Relaxed surfaces of CdInPSe (R3m)

Miller indices refer to the conventional cell with roughly a = 4.2 Å, c = 20.8 Å. A slab's termination, or an adsorbate's site, needn't be the most stable one. Unless it was free, the lattice is the bulk crystal's, which may come from another functional.

A (11-20) slab (7 Cd, 7 In, 7 P and 7 Se atoms), relaxed in r2SCAN:
28
Lattice="7.3258 0 0 2.4419 7.0149 0 0 0 27.0687" pbc="T T F"
Se 4.883 5.919 6.942
P 7.425 2.646 7.002
Cd 0.244 0.216 7.567
In 5.196 3.468 7.729
Cd 6.025 6.922 9.133
In 1.141 3.273 9.239
Se 8.494 5.936 9.287
P 3.573 2.452 9.352
P 7.282 2.512 11.407
Se 4.838 5.897 11.359
Cd 9.717 6.981 11.426
In 4.825 3.23 11.464
P 3.577 2.452 13.534
In 1.15 3.265 13.534
Se 8.493 5.922 13.534
Cd 6.016 6.917 13.534
In 4.825 3.23 15.605
Cd 9.717 6.981 15.643
P 7.282 2.512 15.662
Se 4.838 5.897 15.71
P 3.573 2.452 17.716
In 1.141 3.273 17.83
Se 8.494 5.936 17.782
Cd 6.025 6.922 17.936
In 5.196 3.468 19.339
Cd 0.244 0.216 19.502
P 7.425 2.646 20.066
Se 4.883 5.919 20.127

A (01-18) slab (7 Cd, 7 In, 7 P and 7 Se atoms), relaxed in r2SCAN with the first 12 atoms held:
28
Lattice="4.2296 0 0 0 12.0257 0 0 0 27.3666" pbc="T T F"
In 0 0.064 11.463
Se 2.115 4.587 11.483
Cd 0 6.196 11.63
P 2.115 10.652 11.555
Se 0 1.612 13.62
In 2.115 9.114 13.6
P 0 7.677 13.692
Cd 2.115 3.221 13.767
In 0 6.139 15.737
P 2.115 4.702 15.828
Se 2.115 10.663 15.756
Cd 0 0.246 15.903
Se 2.115 10.487 6.956
P 2.115 4.435 7.173
Cd 0 11.803 7.666
In 0 5.615 7.829
In 2.115 2.998 9.304
Cd 2.115 9.362 9.333
P 0 1.585 9.42
Se 0 7.675 9.386
P 0 1.758 17.931
In 2.115 3.165 17.897
Se 0 7.727 17.888
Cd 2.115 9.392 18.171
Cd 0 5.782 19.579
In 0 11.895 19.625
Se 2.115 4.457 20.233
P 2.115 10.727 20.319

A (01-15) slab (6 Cd, 6 In, 6 P and 6 Se atoms), relaxed in r2SCAN with the first 11 atoms held:
24
Lattice="4.2296 0 0 2.1148 9.2993 0 0 0 29.8618" pbc="T T F"
P 4.23 8.804 11.619
Cd 2.115 4.485 12.716
Se 4.23 2.885 12.943
In 4.23 7.777 13.963
P 2.115 6.399 14.383
Cd 4.23 2.08 15.479
Se 2.115 0.481 15.706
In 2.115 5.373 16.726
P 4.23 3.995 17.146
Cd 4.23 8.975 18.242
Se 2.115 7.375 18.469
Se 4.23 7.563 7.139
Cd 2.115 8.977 7.563
P 4.23 1.864 8.83
In 2.115 3.183 8.985
Cd 4.23 7.078 9.747
Se 2.115 5.44 10.161
In 4.23 0.868 11.297
In 4.23 3.099 19.599
P 2.115 1.67 19.787
Cd 2.115 6.459 21.168
Se 4.23 4.875 21.443
In 2.115 0.149 21.826
P 2.115 8.478 22.73
